Relaxed crystal structures

KZr2N3 (P-3m1), relaxed in r2SCAN:
{"group": "P-3m1", "cell": {"a": 3.297, "c": 9.077}, "sites": [["K", "1b", 0, 0, 0.5], ["Zr", "2d", "1/3", "2/3", 0.1575], ["N", "1a", 0, 0, 0], ["N", "2d", "2/3", "1/3", 0.2643]]}

KZr2AsN2 (P-3m1), relaxed in r2SCAN:
{"group": "P-3m1", "cell": {"a": 3.475, "c": 9.869}, "sites": [["K", "1b", 0, 0, 0.5], ["Zr", "2d", "1/3", "2/3", 0.1922], ["As", "1a", 0, 0, 0], ["N", "2d", "2/3", "1/3", 0.2808]]}

NaZrNTe (P4/nmm), relaxed in HSEsol:
{"group": "P4/nmm", "origin": 2, "cell": {"a": 4.136, "c": 10.709}, "sites": [["N", "2a", 0.75, 0.25, 0], ["Zr", "2c", 0.25, 0.25, 0.0629], ["Te", "2c", 0.25, 0.25, 0.3182], ["Na", "2c", 0.25, 0.25, 0.6196]]}

BeZrN2 (P3m1), relaxed in HSEsol:
{"group": "P3m1", "cell": {"a": 3.152, "c": 4.819}, "sites": [["Zr", "1a", 0, 0, 0], ["N", "1b", "1/3", "2/3", 0.2862], ["Be", "1c", "2/3", "1/3", 0.4495], ["N", "1c", "2/3", "1/3", 0.7876]]}

KZr2N3 (R3m), relaxed in r2SCAN:
{"group": "R3m", "cell": {"a": 3.263, "c": 27.722}, "sites": [["K", "3a", 0, 0, 0.2559], ["Zr", "3a", 0, 0, 0.7048], ["Zr", "3a", 0, 0, 0.4773], ["N", "3a", 0, 0, 0.0005], ["N", "3a", 0, 0, 0.0937], ["N", "3a", 0, 0, 0.8466]]}

CsZr2As2N (I4/mmm), relaxed in r2SCAN:
{"group": "I4/mmm", "cell": {"a": 5.16, "c": 11.546}, "sites": [["Cs", "2b", 0, 0, 0.5], ["Zr", "4e", 0, 0, 0.1688], ["N", "2a", 0, 0, 0], ["As", "4d", 0, 0.5, 0.25]]}

KZrNTe (P4/nmm), relaxed in r2SCAN:
{"group": "P4/nmm", "origin": 2, "cell": {"a": 4.277, "c": 11.584}, "sites": [["N", "2a", 0.75, 0.25, 0], ["Zr", "2c", 0.25, 0.25, 0.0526], ["Te", "2c", 0.25, 0.25, 0.2898], ["K", "2c", 0.25, 0.25, 0.6077]]}

K2Zr3N4Te (P4/nmm), relaxed in r2SCAN:
{"group": "P4/nmm", "origin": 2, "cell": {"a": 4.172, "c": 22.906}, "sites": [["K", "2c", 0.25, 0.25, 0.8811], ["K", "2c", 0.25, 0.25, 0.4469], ["Zr", "2c", 0.25, 0.25, 0.0325], ["Zr", "2c", 0.25, 0.25, 0.2078], ["Zr", "2c", 0.25, 0.25, 0.7295], ["N", "2a", 0.75, 0.25, 0], ["N", "2c", 0.25, 0.25, 0.1201], ["N", "4f", 0.75, 0.25, 0.2387], ["Te", "2c", 0.25, 0.25, 0.6096]]}

BaZrN2 (P4/nmm), relaxed in HSEsol:
{"group": "P4/nmm", "origin": 2, "cell": {"a": 4.123, "c": 8.326}, "sites": [["N", "2a", 0.75, 0.25, 0], ["Zr", "2c", 0.25, 0.25, 0.088], ["N", "2c", 0.25, 0.25, 0.3252], ["Ba", "2c", 0.25, 0.25, 0.6515]]}

CsZr2As3 (R-3m), relaxed in r2SCAN:
{"group": "R-3m", "cell": {"a": 3.869, "c": 36.393}, "sites": [["Cs", "3b", 0, 0, 0.5], ["Zr", "6c", 0, 0, 0.2845], ["As", "3a", 0, 0, 0], ["As", "6c", 0, 0, 0.09]]}
